Relaxed structures from a DFT study of gaseous AlBr3(thf); name: tribromo(tetrahydrofuran)aluminium

They can include metastable forms and fragments. An ion may have rearranged or come apart. Learned potentials proposed many of the starting structures.

The neutral form of AlBr3(thf) (1 Al, 3 Br, 4 C, 8 H and 1 O atoms, singlet), relaxed in ωB97X-D3(BJ):
17
pbc="F F F"
Al -1.655 1.726 0.127
Br -0.129 3.04 -0.932
Br -3.441 1.14 -1.127
Br -2.052 2.283 2.281
C 0.786 -1.5 -0.612
C 1.586 -0.531 0.264
C 0.51 0.098 1.132
O -0.681 0.119 0.27
C -0.467 -0.701 -0.93
H 1.318 -1.796 -1.527
H 0.53 -2.413 -0.051
H 2.358 -1.028 0.867
H 2.068 0.241 -0.355
H 0.25 -0.504 2.014
H 0.721 1.131 1.439
H -0.325 -0.014 -1.778
H -1.377 -1.292 -1.081

The cation of AlBr3(thf) (1 Al, 3 Br, 4 C, 8 H and 1 O atoms, charge +1, doublet), relaxed in ωB97X-D3(BJ):
17
pbc="F F F"
Al -1.659 1.691 0.312
Br -1.855 2.83 -1.707
Br -3.644 0.859 -0.578
Br -1.545 2.669 2.276
C 0.764 -1.481 -0.651
C 1.595 -0.835 0.462
C 0.586 0.027 1.197
O -0.362 0.443 0.119
C -0.12 -0.343 -1.122
H 1.38 -1.872 -1.472
H 0.153 -2.308 -0.257
H 2.051 -1.572 1.138
H 2.4 -0.213 0.041
H -0.008 -0.527 1.937
H 0.987 0.944 1.644
H 0.379 0.333 -1.829
H -1.102 -0.644 -1.51

The anion of AlBr3(thf) (1 Al, 3 Br, 4 C, 8 H and 1 O atoms, charge -1, doublet), relaxed in ωB97X-D3(BJ):
17
pbc="F F F"
Al -2.324 2.796 0.019
Br -0.472 2.343 1.41
Br -1.644 2.34 -2.19
Br -2.766 5.098 0.168
C 0.852 -0.408 -0.864
C 1.545 -0.722 0.482
C 0.507 -1.579 1.224
O -0.297 -2.17 0.209
C -0.501 -1.124 -0.743
H 0.713 0.67 -1.026
H 1.432 -0.81 -1.71
H 2.478 -1.289 0.327
H 1.787 0.191 1.045
H 0.941 -2.39 1.829
H -0.12 -0.941 1.875
H -1.275 -0.426 -0.376
H -0.856 -1.579 -1.679

The neutral form of AlBr2(thf) (1 Al, 2 Br, 4 C, 8 H and 1 O atoms, doublet), relaxed in ωB97X-D3(BJ):
16
pbc="F F F"
Al -1.202 2.251 0.672
Br -1.001 1.288 2.771
Br -3.315 2.029 -0.203
C 1.31 -0.77 0.25
C 0.248 -1.404 -0.653
C -0.915 -0.432 -0.529
O -0.275 0.876 -0.327
C 1.154 0.709 -0.057
H 2.328 -1.127 0.043
H 1.079 -0.958 1.31
H -0.038 -2.417 -0.338
H 0.603 -1.455 -1.694
H -1.538 -0.633 0.355
H -1.552 -0.347 -1.417
H 1.418 1.372 0.779
H 1.695 1.019 -0.964

The cation of AlBr2(thf) (1 Al, 2 Br, 4 C, 8 H and 1 O atoms, charge +1, singlet), relaxed in ωB97X-D3(BJ):
16
pbc="F F F"
Al -1.446 2.007 0.684
Br -0.284 3.58 1.655
Br -3.551 1.753 0.163
C 1.313 -0.991 0.177
C 0.34 -1.299 -0.965
C -0.936 -0.604 -0.535
O -0.436 0.601 0.207
C 1.031 0.465 0.493
H 2.364 -1.135 -0.107
H 1.106 -1.624 1.054
H 0.174 -2.376 -1.104
H 0.705 -0.884 -1.917
H -1.532 -1.182 0.184
H -1.571 -0.237 -1.35
H 1.182 0.759 1.538
H 1.541 1.168 -0.179

The anion of AlBr2(thf) (1 Al, 2 Br, 4 C, 8 H and 1 O atoms, charge -1, singlet), relaxed in ωB97X-D3(BJ):
16
pbc="F F F"
Al -1.281 2.666 0.909
Br -1.027 0.919 2.727
Br -3.454 1.857 0.018
C 1.296 -0.746 0.284
C 0.257 -1.429 -0.611
C -0.859 -0.388 -0.639
O -0.199 0.888 -0.548
C 1.165 0.715 -0.138
H 2.318 -1.134 0.15
H 1.007 -0.847 1.342
H -0.09 -2.397 -0.216
H 0.665 -1.596 -1.624
H -1.536 -0.494 0.223
H -1.461 -0.393 -1.561
H 1.374 1.423 0.679
H 1.823 0.955 -0.995
